Relaxed point defects in LiBiW2O8 (P2/c)

Each is one defect in a periodic cell, named by the atoms that it adds and removes. Nearby atoms may have rearranged, and its site needn't be the most stable one. Unless it was free, the lattice is the bulk crystal's, which may come from another functional.

One O vacancy (Bi8Li8O63W16), relaxed in r2SCAN:
95
Lattice="9.9539 -6.1032 -0.0887 -19.9079 0 0.1774 -10.4391 12.2063 -9.9648" pbc="T T T"
W -9.09 7.882 -9.928
W -4.124 7.913 -9.906
W -19.09 7.92 -9.774
W -14.055 7.989 -9.78
O -9.981 9.576 -9.151
O -7.174 4.999 -9.064
O -14.962 9.576 -9.101
O -17.228 5.027 -8.952
O -2.213 4.988 -9.026
O -14.67 6.548 -8.998
O -12.476 8.274 -8.989
O -7.575 8.379 -9.027
O -19.96 9.623 -8.976
O -12.2 5.045 -8.91
O -17.536 8.417 -8.93
O -24.989 9.583 -8.943
O -22.534 8.425 -8.8
O -9.84 6.798 -8.733
O -4.9 6.839 -8.713
O -19.846 6.86 -8.567
Bi -8.927 4.85 -7.557
Li -6.498 7.599 -7.568
Bi -14.002 4.83 -7.511
Bi -4.019 4.923 -7.531
Li -11.43 7.407 -7.516
Bi -18.983 4.898 -7.392
Li -21.461 7.565 -7.367
Li -16.889 7.908 -7.2
O -13.111 6.82 -6.438
O -8.11 6.863 -6.407
O -18.206 6.777 -6.251
O -5.437 2.29 -6.2
O -0.455 2.319 -6.209
O -23.09 6.818 -6.206
O -7.913 3.386 -6.098
O -10.735 5.04 -6.076
O -5.783 5.05 -6.078
O -15.38 2.34 -6.037
O -10.491 2.279 -6.007
O -3.025 3.489 -6.049
O -15.802 5.068 -6.037
O -17.949 3.525 -5.898
O -12.915 3.476 -5.932
O -20.779 5.072 -5.946
W -3.917 1.778 -5.312
W 1.063 1.838 -5.316
W -8.993 1.72 -5.058
W -13.869 1.855 -5.119
W -6.429 3.863 -4.898
W -11.331 3.905 -4.83
W -16.362 3.956 -4.758
W -21.369 3.931 -4.691
O -2.359 2.206 -4.157
O -4.484 0.603 -4.091
O 0.498 0.684 -4.061
O -7.37 2.187 -4.069
O -17.262 2.276 -3.999
O -4.933 3.305 -3.978
O -9.561 0.556 -3.904
O -12.358 2.323 -3.922
O -9.799 3.386 -3.932
O -14.829 3.47 -3.885
O 2.767 -1.161 -3.801
O -14.443 0.734 -3.835
O -19.845 3.417 -3.811
O -2.088 -1.069 -3.72
O -7.156 -1.036 -3.673
O -12.231 -1.156 -3.595
Li -3.719 -1.805 -2.593
Li 1.221 -1.845 -2.62
Li -8.883 -1.496 -2.573
Bi -6.22 0.883 -2.551
Bi -1.27 0.888 -2.614
Li -13.798 -1.999 -2.482
Bi -16.269 0.864 -2.45
Bi -11.721 0.979 -2.143
O -5.374 -1.106 -1.451
O -0.369 -1.047 -1.445
O -15.346 -1.094 -1.324
O -10.442 -1.028 -1.289
O -7.676 -2.685 -1.158
O -2.62 -2.689 -1.159
O 2.31 -2.735 -1.238
O -5.196 -3.894 -1.072
O -0.256 -3.878 -1.081
O 4.772 -3.85 -1.102
O -8.005 0.631 -1.115
O -3.028 0.661 -1.08
O -12.654 -2.688 -1.023
O -18.036 0.666 -0.96
O -10.218 -3.833 -0.918
W -6.145 -2.224 -0.302
W -1.086 -2.161 -0.269
W 3.802 -2.19 -0.309
W -11.127 -2.176 -0.132
